Relaxed crystal structures

LaNi2Si (R-3m), relaxed in PBE:
{"group": "R-3m", "cell": {"a": 4.022, "c": 15.112}, "sites": [["La", "3a", 0, 0, 0], ["Ni", "6c", 0, 0, 0.198], ["Si", "3b", 0, 0, 0.5]]}

YCo2Si (R-3m), relaxed in PBE:
{"group": "R-3m", "cell": {"a": 3.967, "c": 14.22}, "sites": [["Y", "3a", 0, 0, 0], ["Co", "6c", 0, 0, 0.1942], ["Si", "3b", 0, 0, 0.5]]}

Nb2SiB (R-3m), relaxed in PBE:
{"group": "R-3m", "cell": {"a": 3.318, "c": 18.377}, "sites": [["B", "3a", 0, 0, 0], ["Nb", "6c", 0, 0, 0.2648], ["Si", "3b", 0, 0, 0.5]]}

V2BAs (R-3m), relaxed in PBE:
{"group": "R-3m", "cell": {"a": 3.157, "c": 17.56}, "sites": [["B", "3a", 0, 0, 0], ["V", "6c", 0, 0, 0.2703], ["As", "3b", 0, 0, 0.5]]}

V2BAs (P63/mmc), relaxed in PBE:
{"group": "P6_3/mmc", "cell": {"a": 3.175, "c": 11.349}, "sites": [["B", "2a", 0, 0, 0], ["V", "4f", "1/3", "2/3", 0.0982], ["As", "2d", "1/3", "2/3", 0.75]]}

TiV2Mo (Fm-3m), relaxed in PBE:
{"group": "Fm-3m", "cell": {"a": 6.181}, "sites": [["Ti", "4a", 0, 0, 0], ["V", "8c", 0.25, 0.25, 0.25], ["Mo", "4b", 0.5, 0.5, 0.5]]}

ZrCo2B (R-3m), relaxed in PBE:
{"group": "R-3m", "cell": {"a": 3.531, "c": 13.69}, "sites": [["Zr", "3a", 0, 0, 0], ["Co", "6c", 0, 0, 0.2074], ["B", "3b", 0, 0, 0.5]]}

ZrCo2Be (R-3m), relaxed in PBE:
{"group": "R-3m", "cell": {"a": 3.81, "c": 12.737}, "sites": [["Zr", "3a", 0, 0, 0], ["Co", "6c", 0, 0, 0.2031], ["Be", "3b", 0, 0, 0.5]]}

ZrCo2Be (R-3m), no spin, relaxed in PBE:
{"group": "R-3m", "cell": {"a": 3.799, "c": 12.727}, "sites": [["Zr", "3a", 0, 0, 0], ["Co", "6c", 0, 0, 0.2046], ["Be", "3b", 0, 0, 0.5]]}

MoBe2B (R-3m), relaxed in PBE:
{"group": "R-3m", "cell": {"a": 3.232, "c": 11.925}, "sites": [["Mo", "3a", 0, 0, 0], ["Be", "6c", 0, 0, 0.2056], ["B", "3b", 0, 0, 0.5]]}

MoBeB2 (R-3m), relaxed in PBE:
{"group": "R-3m", "cell": {"a": 3.187, "c": 11.545}, "sites": [["Mo", "3a", 0, 0, 0], ["B", "6c", 0, 0, 0.2034], ["Be", "3b", 0, 0, 0.5]]}

MoBeB2 (C2/m), relaxed in PBE:
{"group": "C2/m", "cell": {"a": 6.024, "b": 3.032, "c": 4.117, "beta": 112.49}, "sites": [["Mo", "2a", 0, 0, 0], ["B", "4i", 0.2335, 0, 0.615], ["Be", "2d", 0, 0.5, 0.5]]}

MoBe3 (R-3m), relaxed in PBE:
{"group": "R-3m", "cell": {"a": 3.378, "c": 11.961}, "sites": [["Mo", "3a", 0, 0, 0], ["Be", "6c", 0, 0, 0.2087], ["Be", "3b", 0, 0, 0.5]]}
